Relaxed surfaces of NiHf5Ba6O18 (R-3m)

Miller indices refer to the conventional cell with roughly a = 5.8 Å, c = 44.5 Å. A slab's termination, or an adsorbate's site, needn't be the most stable one. Unless it was free, the lattice is the bulk crystal's, which may come from another functional.

A (10-14) slab (18 Ba, 15 Hf, 3 Ni and 54 O atoms), relaxed in r2SCAN+rVV10:
90
Lattice="5.8851 0 0 0 16.0628 0 0 0 29.1329" pbc="T T F"
Ba 0 2.02 8.018
O 2.943 2.268 7.98
O 0 4.565 8.393
Ba 2.943 4.722 8.511
O 1.634 10.342 8.871
O 4.252 10.342 8.871
Ba 0 8.207 9.013
Hf 2.943 11.965 9.025
O 2.943 7.939 9.074
O 1.464 13.308 9.272
O 4.421 13.308 9.272
O 1.371 0.156 9.511
O 4.514 0.156 9.511
Hf 0 14.675 9.595
Hf 2.943 1.457 9.8
Ni 2.943 9.58 9.966
O 1.478 2.962 10.324
O 4.407 2.962 10.324
Hf 0 4.439 10.401
O 1.465 5.89 10.647
O 4.42 5.89 10.647
O 2.943 11.345 10.893
Hf 2.943 7.212 11.047
Ba 0 11.198 11.098
O 1.606 8.854 11.156
O 4.279 8.854 11.156
O 0 14.485 11.529
Ba 2.943 14.22 11.648
O 2.943 0.974 11.945
Ba 0 1.288 11.96
Ba 2.943 4.011 12.493
O 0 4.224 12.551
O 2.943 6.843 13.042
Ba 0 7.022 12.957
Ba 2.943 10.174 13.419
O 1.32 12.488 13.397
O 4.565 12.488 13.397
O 0 10.104 13.626
Hf 0 14.135 13.581
O 1.491 15.43 13.899
O 4.394 15.43 13.899
Hf 2.943 0.853 14.014
O 1.468 2.284 14.199
O 4.417 2.284 14.199
Hf 0 3.719 14.566
Ni 0 11.751 14.566
O 1.468 5.154 14.933
O 4.417 5.154 14.933
Hf 2.943 6.586 15.119
O 1.491 8.071 15.234
O 4.394 8.071 15.234
O 0 13.398 15.507
Hf 0 9.366 15.552
O 1.32 11.013 15.736
O 4.565 11.013 15.736
Ba 2.943 13.327 15.713
O 2.943 0.595 16.091
Ba 0 0.416 16.176
O 0 3.215 16.582
Ba 2.943 3.427 16.64
Ba 0 6.15 17.173
O 2.943 6.464 17.188
Ba 2.943 9.281 17.485
O 0 9.016 17.604
Ba 0 12.303 18.035
O 1.606 14.647 17.977
O 4.279 14.647 17.977
Hf 2.943 0.226 18.086
O 2.943 12.156 18.24
O 1.465 1.548 18.486
O 4.42 1.548 18.486
Hf 0 2.999 18.732
O 1.478 4.476 18.809
O 4.407 4.476 18.809
Ni 2.943 13.921 19.167
Hf 2.943 5.981 19.333
Hf 0 8.826 19.537
O 1.371 7.283 19.622
O 4.514 7.283 19.622
O 1.464 10.193 19.861
O 4.421 10.193 19.861
Hf 2.943 11.536 20.108
Ba 0 15.294 20.119
O 2.943 15.562 20.059
O 1.634 13.159 20.262
O 4.252 13.159 20.262
Ba 2.943 2.716 20.621
O 0 2.873 20.74
Ba 0 5.418 21.115
O 2.943 5.17 21.152

A (10-11) slab (18 Ba, 15 Hf, 3 Ni and 54 O atoms), relaxed in r2SCAN+rVV10 with the first 38 atoms held:
90
Lattice="5.8851 0 0 -2.9425 14.6534 0 0 0 30.9867" pbc="T T F"
Hf 2.943 7.031 12.257
Ba 2.943 3.249 12.699
O 0 3.461 12.664
O -1.47 8.322 12.962
O 1.47 8.322 12.962
Ba 0 13.539 13.208
O 2.943 13.34 13.402
Hf 0 9.606 13.667
O 1.324 1.048 13.896
O 4.561 1.048 13.896
O 2.943 6.036 14.085
Ba 0 6.076 14.079
O -1.463 10.895 14.367
O 1.463 10.895 14.367
Hf 0 2.581 14.487
Ni 0 0 14.788
Hf 2.943 12.072 15.089
O 1.48 3.758 15.21
O 4.405 3.758 15.21
O 0 8.617 15.491
Ba 2.943 8.578 15.497
O -1.619 13.606 15.68
O 1.619 13.606 15.68
Hf 2.943 5.047 15.91
O 0 1.313 16.174
Ba 2.943 1.114 16.369
O 1.472 6.331 16.614
O 4.413 6.331 16.614
O 2.943 11.192 16.913
Ba 0 11.404 16.878
Hf 0 7.622 17.319
O 2.943 4.052 17.726
Ba 0 3.84 17.761
O -1.472 8.913 18.024
O 1.472 8.913 18.024
Ba 2.943 14.13 18.27
O 0 13.931 18.465
Hf 2.943 10.197 18.729
O 3.137 7.716 7.584
Ba 3.029 13.178 8.337
O 0.057 12.804 8.399
Hf 2.824 9.125 8.767
Ba 2.938 5.584 8.935
O 1.701 0.432 8.955
O 4.347 0.43 8.991
O 1.049 9.943 9.01
O 0.198 5.681 9.183
O -1.819 10.603 9.215
Hf 2.997 1.9 9.581
Ni 0.076 14.011 9.774
Hf -0.058 11.395 9.893
O 4.38 3.279 10.005
O 1.555 3.165 10.174
O 2.902 8.066 10.406
Ba -0.025 7.86 10.52
O 1.373 12.847 10.588
O -1.283 12.998 10.644
Hf 0.032 4.47 10.705
O 3.033 0.786 11.209
Ba 0.051 0.624 11.361
O 4.403 5.767 11.528
O 1.472 5.755 11.633
O -0.028 10.548 11.771
Ba 2.939 10.966 11.888
O 4.287 1.637 18.945
O 1.595 1.675 18.978
Ba 2.968 6.586 19.046
O 0.006 6.674 19.212
O 1.451 11.436 19.372
Hf 2.969 3.154 19.522
O -1.492 11.409 19.523
Ni 2.953 0.563 19.852
O 4.511 4.337 20.117
O 1.639 4.492 20.332
Hf 0.015 12.613 20.311
Ba -0.012 9.182 20.489
O 2.9 9.092 20.566
O -1.32 14.182 20.699
O 1.353 14.188 20.668
Hf 0.018 5.512 21.135
Ba 0.012 1.68 21.217
O 2.983 1.989 21.266
O 4.255 6.652 21.852
O 0.207 11.506 21.9
O 1.238 6.988 21.987
Ba 2.889 11.612 22.123
Hf 2.884 8.025 22.219
O -0.131 4.157 22.569
Ba 3.11 4.234 22.661
O 3.049 9.497 23.388

A (10-17) slab (18 Ba, 15 Hf, 3 Ni and 54 O atoms), relaxed in r2SCAN+rVV10 with the first 32 atoms held:
90
Lattice="5.8851 0 0 -2.9425 18.7952 0 0 0 27.6401" pbc="T T F"
O -1.619 14.615 11.847
O 1.619 14.615 11.847
O -1.463 11.624 12.2
O 1.463 11.624 12.2
Hf 2.943 13.005 12.175
Hf 0 10.161 12.305
O 1.47 8.699 12.403
O 4.415 8.699 12.403
Hf 2.943 7.232 12.504
O 1.47 5.764 12.606
O 4.415 5.764 12.606
Hf 0 4.303 12.704
Hf 2.943 1.459 12.834
O 1.463 2.84 12.808
O 4.422 2.84 12.808
O -1.324 18.644 13.162
O 1.324 18.644 13.162
Ba 2.943 16.452 13.747
Ba 0 13.405 14.042
O 0 16.389 14.018
O 2.943 13.245 14.185
O 0 10.311 14.375
Ba 2.943 10.28 14.401
Ni 0 18.242 14.478
Ba 0 7.408 14.554
O 2.943 7.378 14.581
O 0 4.443 14.77
O 2.943 1.3 14.938
Ba 2.943 4.283 14.914
Ba 0 1.237 15.209
O -1.324 17.84 15.793
O 1.324 17.84 15.793
O 0 11.454 7.801
O 1.599 8.478 8.233
O 4.287 8.478 8.234
Hf 0 9.634 8.252
O 1.451 5.515 8.523
O 4.433 5.515 8.523
Hf 2.942 6.91 8.457
O 1.48 2.585 8.727
O 4.405 2.585 8.728
Hf 0 3.984 8.674
Hf 2.942 1.087 8.855
O -1.468 18.478 8.85
O 1.468 18.478 8.852
Hf 2.943 17.08 8.959
O -1.641 15.493 9.244
O 1.641 15.493 9.244
Ba 0 13.387 9.522
O 2.943 13.172 10.084
O 0.001 9.891 10.218
Ba 2.943 10.136 10.19
Ba 0 7.039 10.431
O 2.942 7.113 10.408
Ba 2.943 4.156 10.53
Ni 2.943 15.012 10.51
O 0 4.155 10.626
O 2.942 1.228 10.808
Ba 0 1.066 10.878
O 2.943 16.975 10.937
Ba 0.001 16.746 11.186
O 1.297 14.682 16.15
Hf -0.036 16.229 16.196
O 1.605 11.777 16.323
Hf 2.931 13.421 16.321
O -1.634 14.987 16.29
O -1.344 12.057 16.365
O 4.356 9.065 16.545
Hf 0.011 10.514 16.46
O 1.37 8.879 16.559
Hf 2.954 7.548 16.733
Hf 0.057 4.67 16.818
O 1.592 5.953 16.829
O 4.493 6.116 16.785
O 4.487 3.06 16.956
O 1.274 3.019 17.238
Ba 2.887 0.824 17.62
Ba 2.842 17.02 17.832
O 5.755 0.786 17.965
O 0.167 16.532 18.139
Ni -0.349 2.55 18.349
O 2.791 13.324 18.337
Ba 0.059 13.517 18.293
Ba 2.936 10.648 18.424
O 0.024 10.556 18.518
Ba -0.026 7.856 18.625
O 2.98 7.76 18.731
O -0.22 4.433 18.859
Ba 3.003 4.534 18.896
O 4.143 2.289 19.405

A (2 0 -2 11) slab (30 Ba, 25 Hf, 5 Ni and 90 O atoms), relaxed in r2SCAN+rVV10 with the first 60 atoms held:
150
Lattice="5.8851 0 0 -2.9425 34.5915 0 0 0 26.4501" pbc="T T F"
Ni 2.943 18.672 11.448
O 2.943 20.461 12.117
Hf 2.943 4.94 12.189
O 1.619 3.303 12.332
O 4.266 3.303 12.332
O 1.463 6.315 12.321
O 4.422 6.315 12.321
O 0 23.603 12.309
Hf 0 7.78 12.384
Ba 0 20.367 12.379
Ba 2.943 23.428 12.433
Ba 0 26.573 12.433
O 1.47 9.243 12.454
O 4.415 9.243 12.454
Hf 2.943 10.713 12.521
O 2.943 26.54 12.455
O 1.47 12.182 12.587
O 4.415 12.182 12.587
Ba 2.943 29.444 12.608
O 0 29.477 12.586
Ba 0 32.59 12.608
Ba 0 1.058 12.662
Hf 0 13.646 12.657
O 1.463 15.111 12.72
O 4.422 15.111 12.72
O 1.619 18.123 12.709
O 4.266 18.123 12.709
O 2.943 32.414 12.732
O 2.943 0.965 12.924
Hf 2.943 16.486 12.852
Ni 2.943 2.753 13.593
O 2.943 4.542 14.261
Hf 0 23.613 14.333
Ba 0 4.448 14.523
O 0 7.684 14.453
O -1.324 21.975 14.476
O 1.324 21.975 14.476
O -1.48 24.988 14.466
O 1.48 24.988 14.466
Hf 2.943 26.453 14.529
Ba 2.943 7.509 14.578
O 2.943 10.621 14.6
Ba 0 10.654 14.577
O -1.472 27.916 14.598
O 1.472 27.916 14.598
O 0 13.558 14.73
Hf 0 29.385 14.665
O -1.472 30.855 14.732
O 1.472 30.855 14.732
Ba 2.943 13.525 14.753
Ba 0 16.671 14.752
Ba 2.943 19.731 14.807
Hf 2.943 32.318 14.801
O 1.619 2.204 14.854
O 4.266 2.204 14.854
O 2.943 16.495 14.877
O -1.48 33.783 14.864
O 1.48 33.783 14.864
Hf 2.943 0.567 14.997
O 0 19.637 15.069
Hf 0 2.269 7.996
O 1.488 3.613 8.018
O 4.397 3.613 8.018
O 2.943 21.081 7.984
O 1.302 0.613 8.085
O 4.583 0.613 8.085
Hf 2.943 5.068 8.195
O 1.466 6.505 8.238
O 4.419 6.505 8.238
Ba 0 21.01 8.237
O 0 23.579 8.171
Hf 0 7.984 8.342
Ba 2.943 17.174 8.302
Ba 2.943 23.839 8.263
O 2.943 26.799 8.309
O 1.472 9.442 8.354
O 4.414 9.442 8.354
Ba 0 26.798 8.419
O 0 29.422 8.426
Hf 2.943 10.94 8.472
O 1.488 12.393 8.483
O 4.397 12.393 8.483
Ba 2.943 29.56 8.539
Ba 0 33.152 8.506
Hf 0 13.902 8.632
O 2.943 32.839 8.638
O 1.372 15.368 8.683
O 4.513 15.368 8.683
Ni 0 0.018 9.275
O 0 1.894 9.938
Hf 2.943 20.815 9.957
O 2.943 4.909 10.146
O -1.614 19.178 10.138
O 1.614 19.178 10.138
Ba 2.943 1.793 10.187
Ba 0 4.896 10.17
Ba 2.943 7.943 10.208
O -1.46 22.203 10.215
O 1.46 22.203 10.215
Hf 0 23.696 10.231
O 0 7.862 10.294
Ba 0 10.855 10.349
O -1.474 25.141 10.251
O 1.474 25.141 10.251
O 2.943 10.813 10.434
Ba 2.943 13.893 10.354
Hf 2.943 26.623 10.36
Hf 0 29.59 10.448
O -1.473 28.082 10.467
O 1.473 28.082 10.467
O -1.484 31.015 10.517
O 1.484 31.015 10.517
O 0 13.727 10.599
O -1.598 34.046 10.561
O 1.598 34.046 10.561
Ba 0 16.844 10.679
Hf 2.943 32.427 10.699
O 2.943 16.882 10.821
Ni 0 21.45 15.764
O 0 23.227 16.394
O 1.277 5.873 16.472
O 4.608 5.873 16.472
O 1.519 9.074 16.519
O 4.366 9.074 16.519
Ba 2.943 22.961 16.528
Ba 0 26.472 16.508
Hf 0 7.804 16.575
Hf 2.943 10.59 16.553
O 2.943 26.506 16.572
Ba 2.943 29.293 16.629
Ba 0 0.912 16.749
O 1.466 12.012 16.66
O 4.419 12.012 16.66
Hf 0 13.509 16.681
O 0 29.255 16.718
Ba 2.943 3.684 16.792
O 1.472 14.944 16.785
O 4.413 14.944 16.785
Hf 2.943 16.393 16.824
Ba 0 32.163 16.773
O 2.943 32.152 16.83
O -1.481 17.846 16.945
O 1.481 17.846 16.945
O 2.943 0.684 16.988
Hf 0 19.208 17.015
O -1.306 20.851 16.951
O 1.306 20.851 16.951
O 0 3.545 17.292
Ni 0 5.32 17.56
O 0 6.877 18.384
